Relaxed structures: Pnma Fe3C(110) on I41/amd WB(112)

1 cell of Fe3C(110) on 1 of WB(112), with [001] along [1-10]; the film is strained by +4.6% and −2.7% in the plane and −1.1% along its normal. The learned potential PET-MAD placed the film on the substrate, for up to three pairs of terminations. DFT then relaxed up to 6 Å on each side of the interface, with the rest of the substrate held and the rest of the film rigid, and the same atoms of each slab alone.

The interface (24 B, 12 C, 36 Fe and 24 W atoms), relaxed in r2SCAN+rVV10:
96
Lattice="4.4171 0 0 0 8.7029 0 0 0 38.4" pbc="T T F"
B 3.286 1.591 7.32
B 0.028 5.942 7.32
B 2.27 0.191 7.537
B 1.048 4.543 7.542
W 1.096 2.173 7.642
W 2.223 6.526 7.641
W 3.286 3.921 7.941
W 0.033 8.273 7.94
B 1.09 0.96 9.465
B 2.221 5.311 9.463
W 3.291 1.65 9.656
W 0.022 6.001 9.655
W 1.095 3.353 10.021
W 2.217 7.703 10.021
B 3.308 4.036 10.188
B 0.002 8.387 10.189
B 3.307 0.416 11.567
B 0.004 4.769 11.567
W 1.095 1.101 11.734
W 2.217 5.453 11.732
W 3.313 2.824 12.18
W 0 7.175 12.18
B 1.104 3.49 12.355
B 2.209 7.841 12.355
B 2.209 4.224 13.69
B 1.104 8.576 13.69
W 3.306 0.559 13.882
W 0.003 4.911 13.87
W 1.094 2.288 14.322
W 2.218 6.641 14.336
B 3.304 2.951 14.514
B 0.003 7.317 14.51
B 0.004 3.7 15.842
B 3.316 8.051 15.868
W 1.103 0.022 16.014
W 2.212 4.367 16.028
W 3.304 1.742 16.485
W 0.003 6.087 16.456
B 1.1 2.426 16.615
B 2.218 6.757 16.651
B 1.129 7.462 17.94
B 2.213 3.192 18.051
W 0.007 3.814 18.137
W 3.319 8.182 18.218
W 1.085 1.2 18.499
W 2.242 5.546 18.666
B 0.003 6.195 18.739
B 3.241 1.911 18.86
Fe 1.081 7.552 19.968
C 4.25 0.36 20.105
Fe 2.322 3.442 20.229
Fe 0.113 5.055 20.449
Fe 0.139 2.377 20.587
Fe 2.466 0.938 20.707
C 2.069 5.468 20.874
Fe 3.237 7.246 20.936
Fe 0.255 0.331 22.017
C 1.449 1.96 22.081
Fe 1.041 6.647 22.303
Fe 1.034 3.983 22.409
Fe 3.224 2.599 22.648
Fe 3.197 5.199 22.551
C 3.646 7.225 22.956
Fe 2.471 0.182 23.098
Fe 1.007 2.021 24.001
C 4.248 3.691 24
Fe 0.299 5.66 24.43
Fe 0.247 8.296 24.378
Fe 2.5 6.864 24.583
Fe 2.466 4.221 24.691
C 2.02 0.152 25.038
Fe 3.223 1.819 25.087
Fe 0.242 3.651 25.999
C 1.457 5.33 26.043
Fe 1.013 1.271 26.391
Fe 1.015 7.347 26.49
Fe 3.223 8.505 26.599
Fe 3.221 5.879 26.698
C 3.666 1.82 27.046
Fe 2.451 3.498 27.09
Fe 1.015 5.33 28.002
C 4.217 7.009 28.046
Fe 0.244 2.95 28.394
Fe 0.242 0.324 28.494
Fe 2.451 1.482 28.602
Fe 2.453 7.558 28.701
C 2.008 3.499 29.049
Fe 3.223 5.178 29.093
Fe 0.242 7.01 30.006
C 1.457 8.688 30.05
Fe 1.013 4.629 30.398
Fe 1.015 2.002 30.497
Fe 3.223 3.161 30.605
Fe 3.221 0.534 30.705
C 3.666 5.178 31.053
Fe 2.451 6.857 31.097

The strained slab of Pnma Fe3C(110) alone (12 C and 36 Fe atoms), relaxed in r2SCAN+rVV10:
48
Lattice="4.4171 0 0 0 8.7029 0 0 0 25.6" pbc="T T F"
Fe 1.088 7.587 7.313
C 4.089 0.241 7.395
Fe 0.15 2.369 7.632
Fe 0.157 5.207 7.673
Fe 2.335 3.722 7.834
Fe 2.48 1.097 7.936
C 2.165 5.742 7.963
Fe 3.287 7.351 8.309
C 1.422 2.158 9.243
Fe 0.27 0.5 9.27
Fe 1.074 6.764 9.579
Fe 0.909 4.08 9.705
Fe 3.134 5.357 9.832
Fe 3.209 2.717 9.903
Fe 2.509 0.283 10.337
C 3.686 7.301 10.26
Fe 1.019 2.112 11.241
C 4.225 3.776 11.302
Fe 0.266 8.405 11.633
Fe 0.283 5.775 11.699
Fe 2.45 4.334 11.94
Fe 2.494 6.987 11.857
C 2.038 0.279 12.279
Fe 3.227 1.933 12.344
Fe 0.246 3.765 13.256
C 1.461 5.444 13.3
Fe 1.017 1.384 13.648
Fe 1.019 7.461 13.748
Fe 3.227 8.619 13.856
Fe 3.225 5.993 13.955
C 3.67 1.933 14.303
Fe 2.455 3.612 14.347
Fe 1.019 5.444 15.26
C 4.221 7.123 15.303
Fe 0.248 3.063 15.652
Fe 0.246 0.437 15.751
Fe 2.455 1.595 15.859
Fe 2.457 7.672 15.959
C 2.012 3.612 16.307
Fe 3.227 5.291 16.351
C 1.461 0.099 17.307
Fe 0.246 7.123 17.263
Fe 1.017 4.742 17.655
Fe 1.019 2.116 17.754
Fe 3.227 3.274 17.863
Fe 3.225 0.648 17.962
C 3.67 5.291 18.31
Fe 2.455 6.97 18.354

The interface (24 B, 12 C, 36 Fe and 24 W atoms), relaxed in r2SCAN+rVV10:
96
Lattice="4.4171 0 0 0 8.7029 0 0 0 38.4" pbc="T T F"
B 3.286 1.591 6.897
B 0.028 5.942 6.897
B 2.27 0.191 7.114
B 1.048 4.543 7.119
W 1.096 2.173 7.219
W 2.223 6.526 7.218
W 3.286 3.921 7.518
W 0.033 8.273 7.517
B 1.09 0.96 9.042
B 2.221 5.311 9.04
W 3.291 1.65 9.233
W 0.022 6.001 9.232
W 1.095 3.353 9.598
W 2.217 7.703 9.598
B 3.308 4.036 9.765
B 0.002 8.387 9.766
B 3.307 0.416 11.144
B 0.004 4.769 11.144
W 1.095 1.101 11.311
W 2.217 5.453 11.31
W 3.313 2.824 11.758
W 0 7.175 11.758
B 1.104 3.49 11.932
B 2.209 7.841 11.932
B 2.209 4.224 13.267
B 1.104 8.576 13.267
W 3.311 0.556 13.453
W 0.006 4.913 13.454
W 1.094 2.283 13.9
W 2.222 6.637 13.911
B 3.306 2.954 14.085
B 0.007 7.307 14.089
B 0.006 3.696 15.412
B 3.313 8.034 15.433
W 2.216 4.371 15.607
W 1.103 8.702 15.61
W 3.302 1.745 16.043
W 0.01 6.077 16.044
B 1.103 2.429 16.191
B 2.212 6.752 16.238
B 2.216 3.191 17.617
B 1.142 7.459 17.623
W 0.011 3.817 17.703
W 3.343 8.173 17.772
W 1.082 1.187 18.052
W 2.231 5.567 18.258
B 3.249 1.894 18.401
B 0.042 6.254 18.367
C 4.231 0.282 19.615
Fe 2.35 3.369 19.781
Fe 0.154 5.019 19.994
Fe 0.143 2.296 20.142
Fe 2.421 0.829 20.187
Fe 3.305 7.146 20.328
C 2.117 5.333 20.416
Fe 0.219 0.194 21.482
C 1.443 1.812 21.614
Fe 1.134 6.557 21.777
Fe 1.042 3.853 21.934
Fe 3.24 5.107 22.062
Fe 3.209 2.489 22.164
C 3.662 7.123 22.402
Fe 2.457 0.081 22.572
Fe 0.989 1.894 23.509
C 4.242 3.588 23.504
Fe 0.302 5.561 23.925
Fe 0.245 8.179 23.859
Fe 2.505 6.758 24.061
Fe 2.46 4.117 24.181
C 2.022 0.047 24.527
Fe 3.204 1.722 24.594
Fe 0.241 3.545 25.492
C 1.456 5.224 25.536
Fe 1.012 1.164 25.884
Fe 1.014 7.241 25.983
Fe 3.223 8.399 26.091
Fe 3.22 5.773 26.191
C 3.665 1.713 26.539
Fe 2.45 3.392 26.583
Fe 1.014 5.224 27.495
C 4.216 6.903 27.539
Fe 0.244 2.843 27.887
Fe 0.241 0.217 27.987
Fe 2.45 1.375 28.095
Fe 2.452 7.452 28.194
C 2.008 3.392 28.542
Fe 3.223 5.071 28.586
Fe 0.241 6.903 29.498
C 1.456 8.582 29.542
Fe 1.012 4.522 29.891
Fe 1.014 1.896 29.99
Fe 3.223 3.054 30.098
Fe 3.22 0.428 30.197
C 3.665 5.071 30.546
Fe 2.45 6.75 30.59
Fe 1.014 8.582 31.502

The strained slab of Pnma Fe3C(110) alone (12 C and 36 Fe atoms), relaxed in r2SCAN+rVV10:
48
Lattice="4.4171 0 0 0 8.7029 0 0 0 25.6" pbc="T T F"
C 3.959 0.279 7.026
Fe 0.132 2.183 7.265
Fe 0.097 4.997 7.324
Fe 2.301 0.941 7.391
Fe 2.353 3.455 7.365
C 2.165 5.385 7.705
Fe 3.276 7.183 7.737
Fe 0.182 0.269 8.778
C 1.411 1.95 8.826
Fe 1.136 6.638 9.01
Fe 0.999 3.942 9.243
Fe 3.238 2.549 9.429
Fe 3.223 5.195 9.39
C 3.712 7.18 9.744
Fe 2.445 0.141 9.802
Fe 1.021 1.951 10.775
C 4.256 3.635 10.823
Fe 0.334 5.635 11.21
Fe 0.262 8.243 11.161
Fe 2.52 6.848 11.351
Fe 2.475 4.188 11.466
C 2.046 0.126 11.793
Fe 3.231 1.789 11.861
Fe 0.256 3.614 12.778
C 1.471 5.293 12.822
Fe 1.026 1.234 13.17
Fe 1.029 7.31 13.269
Fe 3.237 8.468 13.378
Fe 3.235 5.842 13.477
C 3.679 1.782 13.825
Fe 2.464 3.461 13.869
Fe 1.029 5.293 14.781
C 4.231 6.972 14.825
Fe 0.258 2.913 15.174
Fe 0.256 0.286 15.273
Fe 2.464 1.444 15.381
Fe 2.467 7.521 15.48
C 2.022 3.462 15.829
Fe 3.237 5.14 15.873
Fe 0.256 6.972 16.785
C 1.471 8.651 16.829
Fe 1.026 4.592 17.177
Fe 1.029 1.966 17.276
Fe 3.237 3.124 17.384
Fe 3.235 0.497 17.484
C 3.679 5.141 17.832
Fe 2.464 6.819 17.876
Fe 1.029 8.652 18.788

The interface (24 B, 12 C, 36 Fe and 24 W atoms), relaxed in r2SCAN+rVV10:
96
Lattice="4.4171 0 0 0 8.7029 0 0 0 38.4" pbc="T T F"
B 3.286 1.591 7.088
B 0.028 5.942 7.088
B 2.27 0.191 7.305
B 1.048 4.543 7.309
W 1.096 2.173 7.409
W 2.223 6.526 7.409
W 3.286 3.921 7.709
W 0.033 8.273 7.708
B 1.09 0.96 9.233
B 2.221 5.311 9.231
W 3.291 1.65 9.423
W 0.022 6.001 9.423
W 1.095 3.353 9.789
W 2.217 7.703 9.789
B 3.308 4.036 9.956
B 0.002 8.387 9.957
B 3.307 0.416 11.334
B 0.004 4.769 11.335
W 1.095 1.101 11.501
W 2.217 5.453 11.5
W 3.313 2.824 11.948
W 0 7.175 11.948
B 1.104 3.49 12.123
B 2.209 7.841 12.123
B 2.209 4.224 13.457
B 1.104 8.576 13.457
W 0.005 4.895 13.645
W 3.313 0.563 13.659
W 1.101 2.28 14.105
W 2.221 6.629 14.082
B 3.317 2.923 14.3
B 0.014 7.303 14.27
B 0.024 3.66 15.637
B 3.333 8.038 15.594
W 1.125 0.016 15.79
W 2.229 4.329 15.79
W 0.023 6.064 16.202
W 3.334 1.707 16.31
B 2.23 6.742 16.371
B 1.123 2.376 16.459
B 1.137 7.456 17.668
B 2.24 3.167 17.847
W 0.039 3.817 17.943
W 3.358 8.125 17.881
W 2.237 5.509 18.244
W 1.161 1.198 18.457
B 0.02 6.083 18.606
B 3.344 2.005 18.818
Fe 1.111 7.557 19.647
Fe 3.615 0.424 20.224
C 2.399 1.953 20.21
Fe 2.959 4.069 20.436
Fe 3.166 6.688 20.383
Fe 0.825 5.291 20.561
Fe 0.684 2.802 20.682
Fe 1.477 0.455 21.328
C 0.268 7.451 21.331
Fe 2.968 2.247 22.141
C 4.172 3.881 22.144
Fe 3.782 5.851 22.57
Fe 3.728 8.556 22.612
Fe 1.562 7.062 22.75
Fe 1.577 4.409 22.8
C 1.952 0.347 23.263
Fe 0.782 2.055 23.265
Fe 3.736 3.868 24.132
C 2.583 5.559 24.17
Fe 2.976 1.48 24.562
Fe 3.007 7.508 24.659
Fe 0.793 0.015 24.797
Fe 0.778 6.062 24.85
C 0.331 2 25.224
Fe 1.545 3.679 25.268
Fe 2.981 5.511 26.18
C 4.196 7.19 26.224
Fe 3.752 3.131 26.572
Fe 3.754 0.504 26.671
Fe 1.545 1.662 26.78
Fe 1.543 7.739 26.879
C 1.988 3.679 27.227
Fe 0.773 5.358 27.271
C 2.539 0.166 28.227
Fe 3.754 7.19 28.183
Fe 2.983 4.81 28.576
Fe 2.981 2.183 28.675
Fe 0.773 3.341 28.783
Fe 0.775 0.715 28.882
C 0.331 5.359 29.23
Fe 1.545 7.037 29.274
Fe 2.981 0.167 30.187
C 4.196 1.845 30.231
Fe 3.752 6.489 30.579
Fe 3.754 3.862 30.678
Fe 1.545 5.021 30.786
Fe 1.543 2.394 30.886
C 1.988 7.038 31.234

The strained slab of Pnma Fe3C(110) alone (12 C and 36 Fe atoms), relaxed in r2SCAN+rVV10:
48
Lattice="4.4171 0 0 0 8.7029 0 0 0 25.6" pbc="T T F"
Fe 0.775 7.423 6.932
Fe 3.795 0.737 7.766
C 2.448 2.096 7.868
Fe 2.955 6.983 8.042
Fe 3.008 4.145 8.078
Fe 0.858 5.423 8.316
Fe 0.841 2.887 8.41
Fe 1.562 0.439 8.707
C 0.339 7.359 8.807
C 4.223 3.96 9.73
Fe 3.023 2.302 9.757
Fe 3.768 5.923 10.125
Fe 3.804 8.608 10.066
Fe 1.59 7.145 10.32
Fe 1.606 4.485 10.422
C 2.01 0.416 10.729
Fe 0.845 2.08 10.815
Fe 3.801 3.926 11.703
C 2.639 5.613 11.748
Fe 3.037 1.507 12.115
Fe 3.082 7.579 12.191
Fe 0.862 0.078 12.332
Fe 0.83 6.128 12.418
C 0.39 2.053 12.778
Fe 1.605 3.732 12.822
Fe 3.041 5.564 13.734
C 4.256 7.242 13.778
Fe 3.811 3.183 14.126
Fe 3.813 0.557 14.226
Fe 1.605 1.715 14.334
Fe 1.603 7.791 14.433
C 2.047 3.732 14.781
Fe 0.832 5.411 14.825
Fe 3.813 7.243 15.738
C 2.598 0.219 15.782
Fe 3.043 4.862 16.13
Fe 3.041 2.236 16.229
Fe 0.832 3.394 16.337
Fe 0.834 0.768 16.437
C 0.39 5.411 16.785
Fe 1.605 7.09 16.829
Fe 3.041 0.219 17.741
C 4.256 1.898 17.785
Fe 3.811 6.541 18.133
Fe 3.813 3.915 18.233
Fe 1.605 5.073 18.341
Fe 1.603 2.447 18.44
C 2.047 7.09 18.788
